Relaxed surfaces of Zr2SeS2 (Fddd)

Miller indices refer to the conventional cell with roughly a = 10.5 Å, b = 7.4 Å, c = 22.2 Å. A slab's termination, or an adsorbate's site, needn't be the most stable one. Unless it was free, the lattice is the bulk crystal's, which may come from another functional.

A (100) slab with H added as an adsorbate (1 H, 16 S, 8 Se and 16 Zr atoms), relaxed in r2SCAN with the first 20 atoms held:
41
Lattice="7.3216 0 0 -3.6608 11.0083 0 0 0 23.0642" pbc="T T F"
S 2.666 1.022 5.901
S 2.826 4.482 5.901
S 6.404 0.959 6.201
S -0.912 4.546 6.201
Se -0.953 8.222 6.189
Se 2.783 8.29 6.189
Zr 4.57 2.69 6.495
Zr 0.921 2.815 6.495
Zr 4.56 6.244 6.564
Zr -2.73 10.269 6.564
Zr 2.701 8.249 8.848
Zr -0.871 8.263 8.848
Zr 6.421 0.787 8.854
Zr -0.93 4.717 8.854
Se 4.465 2.718 9.02
Se 1.027 2.786 9.02
S 0.951 6.404 8.972
S 4.523 6.431 9.031
S -2.693 10.081 9.031
S 0.879 10.109 8.972
S 2.682 0.917 11.534
S 2.782 4.569 11.51
S 6.419 0.892 11.588
S -0.974 4.603 11.594
Se -0.998 8.223 11.581
Se 2.847 8.266 11.555
Zr 0.845 2.738 11.683
Zr 4.598 2.766 11.71
Zr 0.909 6.267 11.659
Zr 0.886 10.197 11.696
Zr 2.686 0.751 13.998
Zr 2.749 4.677 13.98
Zr 2.685 8.324 14.082
S 0.894 6.42 14.317
S 0.866 10.05 14.309
Se 4.527 2.686 14.386
Se 0.903 2.776 14.361
Zr -1.011 8.162 14.364
S -2.77 10.023 14.549
S 4.399 6.497 14.707
H -0.573 8.349 16.156

A (100) slab with H added as an adsorbate (1 H, 16 S, 8 Se and 16 Zr atoms), relaxed in r2SCAN with the first 20 atoms held:
41
Lattice="7.3216 0 0 -3.6608 11.0083 0 0 0 23.0642" pbc="T T F"
S 2.666 1.022 5.901
S 2.826 4.482 5.901
S 6.404 0.959 6.201
S -0.912 4.546 6.201
Se -0.953 8.222 6.189
Se 2.783 8.29 6.189
Zr 4.57 2.69 6.495
Zr 0.921 2.815 6.495
Zr 4.56 6.244 6.564
Zr -2.73 10.269 6.564
Zr 2.701 8.249 8.848
Zr -0.871 8.263 8.848
Zr 6.421 0.787 8.854
Zr -0.93 4.717 8.854
Se 4.465 2.718 9.02
Se 1.027 2.786 9.02
S 0.951 6.404 8.972
S 4.523 6.431 9.031
S -2.693 10.081 9.031
S 0.879 10.109 8.972
S 6.502 0.739 11.525
S -1.01 4.766 11.525
Se -1.052 8.259 11.54
Se 2.882 8.253 11.54
S 2.735 0.998 11.585
S 2.756 4.506 11.585
Zr 0.923 6.345 11.691
Zr 0.907 10.167 11.691
Zr 4.807 2.73 11.791
Zr 0.684 2.774 11.791
H -0.915 2.752 12.856
Zr 2.725 0.751 14.029
Zr 2.766 4.753 14.029
Zr -0.915 8.196 14.065
Zr 2.745 8.317 14.065
S 0.917 6.458 14.361
S 0.913 10.054 14.361
Se 4.51 2.718 14.489
Se 0.981 2.786 14.489
S 4.496 6.526 14.664
S -2.665 9.986 14.664

A (100) slab with N added as an adsorbate (1 N, 16 S, 8 Se and 16 Zr atoms), relaxed in r2SCAN with the first 20 atoms held:
41
Lattice="7.3216 0 0 -3.6608 11.0083 0 0 0 23.0642" pbc="T T F"
S 2.666 1.022 5.901
S 2.826 4.482 5.901
S 6.404 0.959 6.201
S -0.912 4.546 6.201
Se -0.953 8.222 6.189
Se 2.783 8.29 6.189
Zr 4.57 2.69 6.495
Zr 0.921 2.815 6.495
Zr 4.56 6.244 6.564
Zr -2.73 10.269 6.564
Zr 2.701 8.249 8.848
Zr -0.871 8.263 8.848
Zr 6.421 0.787 8.854
Zr -0.93 4.717 8.854
Se 4.465 2.718 9.02
Se 1.027 2.786 9.02
S 0.951 6.404 8.972
S 4.523 6.431 9.031
S -2.693 10.081 9.031
S 0.879 10.109 8.972
Zr 0.84 6.324 11.496
Zr 0.99 10.185 11.495
S 6.506 0.828 11.605
S 2.714 0.96 11.633
Zr 4.76 2.702 11.639
Zr 0.73 2.804 11.638
S 2.777 4.543 11.632
S -1.015 4.676 11.605
Se 2.805 8.233 11.621
Se -0.975 8.279 11.62
Zr 2.602 0.826 14.075
Zr 2.889 4.679 14.075
S 0.954 6.438 14.086
S 0.878 10.076 14.087
Se 4.557 2.64 14.409
Se 0.936 2.863 14.409
Zr -0.628 8.212 15.129
Zr 2.463 8.303 15.127
S 4.351 6.507 15.163
S -2.519 10.006 15.165
N 0.919 8.256 16.302

A (100) slab (16 S, 8 Se and 16 Zr atoms), relaxed in r2SCAN with the first 20 atoms held:
40
Lattice="7.3216 0 0 -3.6608 11.0083 0 0 0 23.0642" pbc="T T F"
S 2.666 1.022 5.901
S 2.826 4.482 5.901
S 6.404 0.959 6.201
S -0.912 4.546 6.201
Se -0.953 8.222 6.189
Se 2.783 8.29 6.189
Zr 4.57 2.69 6.495
Zr 0.921 2.815 6.495
Zr 4.56 6.244 6.564
Zr -2.73 10.269 6.564
Zr 2.701 8.249 8.848
Zr -0.871 8.263 8.848
Zr 6.421 0.787 8.854
Zr -0.93 4.717 8.854
Se 4.465 2.718 9.02
Se 1.027 2.786 9.02
S 0.951 6.404 8.972
S 4.523 6.431 9.031
S -2.693 10.081 9.031
S 0.879 10.109 8.972
S 2.692 0.927 11.528
S 2.799 4.578 11.528
Se -1.025 8.219 11.544
Se 2.855 8.293 11.544
S 6.44 0.9 11.594
S -0.949 4.604 11.594
Zr 0.874 2.742 11.715
Zr 4.617 2.762 11.715
Zr 0.936 6.286 11.705
Zr 0.894 10.226 11.705
Zr 2.731 0.75 13.998
Zr 2.76 4.755 13.998
Zr -0.923 8.188 14.065
Zr 2.752 8.325 14.065
Se 4.542 2.72 14.377
Se 0.949 2.785 14.377
S 0.919 6.467 14.362
S 0.911 10.046 14.362
S 4.489 6.529 14.662
S -2.66 9.985 14.659

A (100) slab (16 S, 8 Se and 16 Zr atoms), relaxed in HSE06+D4 with the first 20 atoms held:
40
Lattice="7.3216 0 0 -3.6608 11.0083 0 0 0 23.0642" pbc="T T F"
S 2.666 1.022 5.901
S 2.826 4.482 5.901
S 6.404 0.959 6.201
S -0.912 4.546 6.201
Se -0.953 8.222 6.189
Se 2.783 8.29 6.189
Zr 4.57 2.69 6.495
Zr 0.921 2.815 6.495
Zr 4.56 6.244 6.564
Zr -2.73 10.269 6.564
Zr 2.701 8.249 8.848
Zr -0.871 8.263 8.848
Zr 6.421 0.787 8.854
Zr -0.93 4.717 8.854
Se 4.465 2.718 9.02
Se 1.027 2.786 9.02
S 0.951 6.404 8.972
S 4.523 6.431 9.031
S -2.693 10.081 9.031
S 0.879 10.109 8.972
S 2.701 0.936 11.456
S 2.79 4.568 11.456
Se -1.026 8.218 11.494
Se 2.857 8.294 11.494
S 6.449 0.897 11.576
S -0.958 4.607 11.576
Zr 0.85 2.754 11.665
Zr 4.641 2.75 11.665
Zr 0.927 6.292 11.675
Zr 0.904 10.221 11.675
Zr 2.755 0.738 13.905
Zr 2.736 4.767 13.905
Zr -0.901 8.181 13.987
Zr 2.732 8.332 13.987
Se 4.533 2.731 14.299
Se 0.958 2.774 14.299
S 0.916 6.464 14.303
S 0.914 10.048 14.303
S 4.49 6.531 14.492
S -2.66 9.981 14.492

A (100) slab with H added as an adsorbate (1 H, 16 S, 8 Se and 16 Zr atoms), relaxed in HSE06+D4 with the first 20 atoms held:
41
Lattice="7.3216 0 0 -3.6608 11.0083 0 0 0 23.0642" pbc="T T F"
S 2.666 1.022 5.901
S 2.826 4.482 5.901
S 6.404 0.959 6.201
S -0.912 4.546 6.201
Se -0.953 8.222 6.189
Se 2.783 8.29 6.189
Zr 4.57 2.69 6.495
Zr 0.921 2.815 6.495
Zr 4.56 6.244 6.564
Zr -2.73 10.269 6.564
Zr 2.701 8.249 8.848
Zr -0.871 8.263 8.848
Zr 6.421 0.787 8.854
Zr -0.93 4.717 8.854
Se 4.465 2.718 9.02
Se 1.027 2.786 9.02
S 0.951 6.404 8.972
S 4.523 6.431 9.031
S -2.693 10.081 9.031
S 0.879 10.109 8.972
S 2.771 4.554 11.436
S 2.685 0.931 11.472
Se -1.002 8.223 11.532
Se 2.85 8.262 11.505
S 6.408 0.896 11.561
Zr 0.801 2.766 11.63
S -0.995 4.623 11.571
Zr 0.908 6.255 11.62
Zr 4.606 2.774 11.67
Zr 0.894 10.183 11.651
Zr 2.691 0.727 13.91
Zr 2.715 4.688 13.889
Zr 2.661 8.322 14.004
S 0.854 10.045 14.239
Se 4.5 2.688 14.312
Se 0.905 2.76 14.287
S 0.88 6.423 14.259
Zr -1.023 8.158 14.271
S -2.786 10.017 14.394
S 4.396 6.493 14.541
H -0.612 8.39 16.059
